Relaxed point defects in ZrNbC2 (R-3m)

Each is one defect in a periodic cell, named by the atoms that it adds and removes. Nearby atoms may have rearranged, and its site needn't be the most stable one. Unless it was free, the lattice is the bulk crystal's, which may come from another functional.

One interstitial He atom (C32HeNb16Zr16), relaxed in r2SCAN with the lattice free:
65
Lattice="-6.49 -3.747 -5.3319 0 -7.494 5.3319 -6.49 3.747 5.3319" pbc="T T T"
C -8.098 -2.802 -3.934
C -4.861 -2.802 -3.934
C -6.48 -5.617 -3.757
Nb -6.48 -7.478 -2.645
Nb -8.091 -4.687 -2.645
Nb -4.868 -4.687 -2.645
C -6.48 -3.742 -1.381
Zr -6.48 -11.166 0.02
Zr -8.106 -8.42 0.007
Zr -9.72 -5.625 0.007
Zr -6.48 -5.617 0.018
Zr -11.285 -2.843 0.02
Zr -8.093 -2.808 0.007
Zr -4.866 -2.808 0.007
Zr -1.674 -2.843 0.02
Zr -9.722 0.005 0.005
Zr -3.237 0.005 0.005
C -9.725 -7.491 1.396
C -6.48 -7.489 1.401
C -3.234 -7.491 1.396
C -11.341 -4.68 1.398
C -8.101 -4.681 1.401
C -4.858 -4.681 1.401
C -1.618 -4.68 1.398
C -9.722 -1.876 1.398
C -6.48 -1.87 1.396
C -3.237 -1.876 1.398
C -8.099 0.942 1.386
C -4.86 0.942 1.386
Nb -6.48 -9.354 2.671
Nb -9.717 -9.344 2.67
Nb -3.242 -9.344 2.67
Nb -11.325 -6.558 2.67
Nb -8.097 -6.551 2.667
Nb -4.862 -6.551 2.667
Nb -1.634 -6.558 2.67
Nb -9.716 -3.749 2.671
Nb -6.48 -3.75 2.667
Nb -3.243 -3.749 2.671
Nb -8.088 -0.951 2.67
Nb -4.871 -0.951 2.67
C -8.105 -8.429 3.938
C -4.854 -8.429 3.938
C -9.727 -5.619 3.938
C -6.48 -5.617 3.932
C -3.232 -5.619 3.938
C -8.101 -2.804 3.938
C -4.858 -2.804 3.938
C -6.48 -0.036 3.906
C -11.346 -2.808 3.951
C -1.614 -2.808 3.951
C -9.724 0.004 3.955
C -3.235 0.004 3.955
He -6.48 1.877 4.888
Zr -6.48 -7.494 5.313
Zr -11.343 -4.673 5.338
Zr -8.105 -4.679 5.313
Zr -4.854 -4.679 5.313
Zr -9.729 -1.878 5.338
Zr -6.48 -1.873 5.337
C -6.48 -3.747 6.717
Nb -6.48 -5.617 7.872
C -8.136 -4.661 9.238
C -4.823 -4.661 9.238
C -6.48 -1.871 9.287

One interstitial B atom (BC32Nb16Zr16), relaxed in r2SCAN with the lattice free:
65
Lattice="-6.5241 -3.7667 -5.2977 -0.0446 -7.5052 5.3322 -6.522 3.714 5.3322" pbc="T T T"
C -8.184 -2.857 -3.887
C -6.485 -5.606 -3.738
B -6.232 -5.461 -2.163
C -5.042 -6.427 -1.469
C -6.474 -3.947 -1.469
Zr -6.565 -11.258 0.038
Zr -4.941 -8.442 0.03
Zr -3.294 -5.622 0.025
Zr -8.169 -2.852 0.03
Zr -11.419 -2.85 0.038
Zr -4.903 -2.835 0.025
Zr -1.642 -2.81 0.011
Zr -6.622 -5.686 0.162
C -6.575 -7.552 1.443
C -9.844 -7.546 1.434
C -3.305 -7.488 1.386
C -11.475 -4.739 1.445
C -8.214 -4.711 1.443
C -4.945 -4.717 1.413
C -1.672 -4.712 1.391
C -9.717 -1.89 1.363
C -6.525 -1.912 1.386
C -3.304 -1.886 1.391
C -8.113 0.933 1.4
C -4.905 0.921 1.406
Nb -11.025 -0.748 2.555
Nb -6.574 -9.39 2.687
Nb -8.204 -6.599 2.713
Nb -4.934 -6.578 2.703
Nb -1.683 -6.597 2.674
Nb -0.118 -3.919 2.668
Nb -9.807 -3.792 2.687
Nb -6.551 -3.778 2.703
Nb -3.315 -3.777 2.701
Nb -8.067 -0.955 2.673
Nb -4.942 -0.953 2.674
Nb -1.84 -0.936 2.668
C -4.939 -8.464 3.947
C -8.187 -2.838 3.947
C -8.171 -8.496 3.952
C -6.564 -5.652 3.959
C -9.83 -5.622 3.952
C -3.321 -5.644 3.954
C -1.767 -2.882 3.98
C -4.935 -2.848 3.954
C -9.709 0.012 3.981
C -6.519 -0.014 3.977
C -3.302 -0.011 3.957
Zr -9.774 -7.506 5.282
Zr -6.557 -7.529 5.339
Zr -3.327 -7.51 5.335
Zr -8.186 -4.708 5.339
Zr -4.947 -4.719 5.349
Zr -6.554 -1.92 5.335
Zr -1.701 -4.718 5.353
Zr -3.324 -1.908 5.353
C -11.405 -6.55 6.695
C -6.564 -3.788 6.739
Nb -9.77 -5.589 8.005
Nb -6.555 -5.647 8.008
Nb -3.324 -5.639 7.992
Nb -4.933 -2.853 7.992
C -8.181 -4.718 9.309
C -4.932 -4.71 9.286
C -6.57 -1.934 9.289

One interstitial N atom (C32NNb16Zr16), relaxed in r2SCAN with the lattice free:
65
Lattice="-6.5247 -3.767 -5.3062 0 -7.534 5.3062 -6.5247 3.767 5.3062" pbc="T T T"
C -4.876 -2.813 -3.925
Nb -7.975 -4.812 -2.666
C -6.503 -3.799 -1.402
Zr -6.495 -5.667 0.001
Zr -8.132 -2.814 0.012
Zr -4.888 -2.845 -0.04
Zr -3.259 -0.001 0.188
C -7.976 -10.258 1.324
C -3.259 -2.088 1.324
C -9.783 -7.493 1.372
C -6.503 -7.53 1.381
C -3.259 -7.535 1.395
C -11.416 -4.71 1.356
C -8.151 -4.71 1.356
C -4.885 -4.728 1.381
C -1.632 -4.728 1.381
C -13.01 -1.905 1.372
C -9.783 -1.883 1.356
C -6.557 -1.905 1.372
C -8.166 0.954 1.381
N -3.259 -0.001 2.509
Nb -6.547 -9.433 2.588
Nb -9.783 -9.213 2.64
Nb -8.126 -6.562 2.639
Nb -6.535 -3.806 2.639
Nb -3.259 -3.737 2.588
Nb -5.067 -1.045 2.64
Nb -11.374 -0.936 2.639
Nb -8.193 -0.936 2.639
Nb -3.259 -9.377 2.68
Nb -4.854 -6.614 2.68
Nb -1.664 -6.614 2.68
Nb -9.783 -3.768 2.654
C -4.853 -8.455 3.939
C -1.664 -8.455 3.939
C -8.17 -8.445 3.905
C -3.259 -5.694 3.939
C -9.783 -5.631 3.906
C -6.535 -5.643 3.913
C -11.397 -2.836 3.906
C -8.17 -2.836 3.906
C -4.926 -2.826 3.905
C -1.592 -2.826 3.905
C -9.783 -0.016 3.913
C -6.539 -0.032 3.905
C -3.259 -0.001 3.868
Zr -9.783 -7.504 5.307
Zr -6.537 -7.523 5.266
Zr -11.4 -4.701 5.307
Zr -8.167 -4.701 5.307
Zr -4.908 -4.702 5.266
Zr -1.61 -4.702 5.266
Zr -9.783 -1.901 5.307
Zr -6.548 -1.9 5.307
Zr -3.259 -1.907 5.318
Zr -8.154 0.922 5.266
Zr -4.91 0.953 5.318
C -5.066 -6.491 6.63
C -6.539 -3.763 6.687
Nb -6.495 -5.666 7.894
Nb -4.916 -2.795 7.945
Nb -6.507 -0.039 7.945
C -4.872 -4.678 9.211
C -6.507 -1.876 9.219
Zr -6.505 -3.756 10.572
